Relaxed structures: Im-3m Li(110) on Pnnm PtGe2(110)

6 cells of Li(110) on 2 of PtGe2(110), with [1-1-1] along [001]; the film is strained by −0.4% and −2.3% in the plane and +0.8% along its normal. The learned potential PET-MAD placed the film on the substrate, for up to three pairs of terminations. DFT then relaxed up to 6 Å on each side of the interface, with the rest of the substrate held and the rest of the film rigid, and the same atoms of each slab alone.

The interface (Ge24Li30Pt12), relaxed in r2SCAN+rVV10:
66
Lattice="5.8771 0 0 0 8.4735 0 0 0 35.84" pbc="T T F"
Ge 0.002 5.331 6.843
Ge 2.941 5.331 6.843
Ge 1.47 1.192 7.584
Ge 4.409 1.192 7.584
Pt 1.471 3.556 8.264
Pt 4.409 3.556 8.264
Pt 2.938 7.73 8.264
Pt 5.876 7.73 8.264
Ge 1.468 5.91 9.215
Ge 4.407 5.91 9.215
Ge 0 2.859 10.186
Ge 2.939 2.859 10.186
Ge 0.001 0.401 10.511
Ge 2.94 0.401 10.511
Ge 1.47 5.796 11.682
Ge 4.408 5.796 11.682
Pt 0 3.914 12.468
Pt 2.939 3.914 12.468
Pt 1.469 8.151 12.468
Pt 4.408 8.151 12.468
Ge 1.47 2.027 13.271
Ge 4.409 2.027 13.271
Ge 0 7.44 14.442
Ge 2.938 7.441 14.442
Ge 0.002 4.981 14.755
Ge 2.941 4.981 14.755
Ge 1.47 1.888 15.723
Ge 4.412 1.888 15.723
Pt 1.471 4.216 16.635
Pt 4.41 4.216 16.635
Pt 0.002 0.101 16.702
Pt 2.94 0.106 16.699
Ge 1.466 6.6 17.549
Ge 4.401 6.6 17.549
Ge 0.012 2.608 18.189
Ge 2.951 2.608 18.188
Li 1.468 0.584 18.913
Li 4.405 0.584 18.913
Li 1.516 4.496 19.249
Li 4.454 4.495 19.249
Li 2.928 6.89 19.759
Li 5.867 6.891 19.755
Li 2.916 2.431 21.067
Li 5.855 2.432 21.068
Li 0.896 5.279 21.903
Li 3.835 5.277 21.904
Li 1.688 8.212 21.934
Li 4.627 8.21 21.933
Li 0.831 1.104 24.201
Li 3.77 1.104 24.201
Li 1.811 3.929 24.201
Li 4.75 3.929 24.201
Li 2.791 6.753 24.201
Li 5.729 6.753 24.201
Li 2.79 2.519 26.63
Li 5.729 2.519 26.63
Li 0.831 5.344 26.63
Li 3.77 5.344 26.63
Li 1.811 8.168 26.63
Li 4.749 8.168 26.63
Li 0.835 1.113 29.005
Li 3.773 1.113 29.005
Li 1.814 3.938 29.005
Li 4.753 3.938 29.005
Li 2.793 6.762 29.005
Li 5.732 6.762 29.005

The strained slab of Im-3m Li(110) alone (Li30), relaxed in r2SCAN+rVV10:
30
Lattice="5.8771 0 0 0 8.4735 0 0 0 23.04" pbc="T T F"
Li 0.842 1.144 6.719
Li 3.78 1.144 6.719
Li 1.821 3.968 6.719
Li 4.76 3.968 6.719
Li 2.801 6.793 6.719
Li 5.739 6.793 6.719
Li 2.799 2.551 9.092
Li 5.738 2.551 9.092
Li 0.84 5.375 9.092
Li 3.779 5.375 9.092
Li 1.82 8.2 9.092
Li 4.758 8.2 9.092
Li 0.839 1.135 11.517
Li 3.778 1.135 11.517
Li 1.819 3.959 11.517
Li 4.758 3.959 11.517
Li 2.799 6.784 11.517
Li 5.737 6.784 11.517
Li 2.798 2.549 13.946
Li 5.737 2.549 13.946
Li 0.839 5.374 13.946
Li 3.778 5.374 13.946
Li 1.819 8.198 13.946
Li 4.757 8.198 13.946
Li 0.843 1.143 16.321
Li 3.781 1.143 16.321
Li 1.822 3.968 16.321
Li 4.761 3.968 16.321
Li 2.802 6.792 16.321
Li 5.74 6.792 16.321
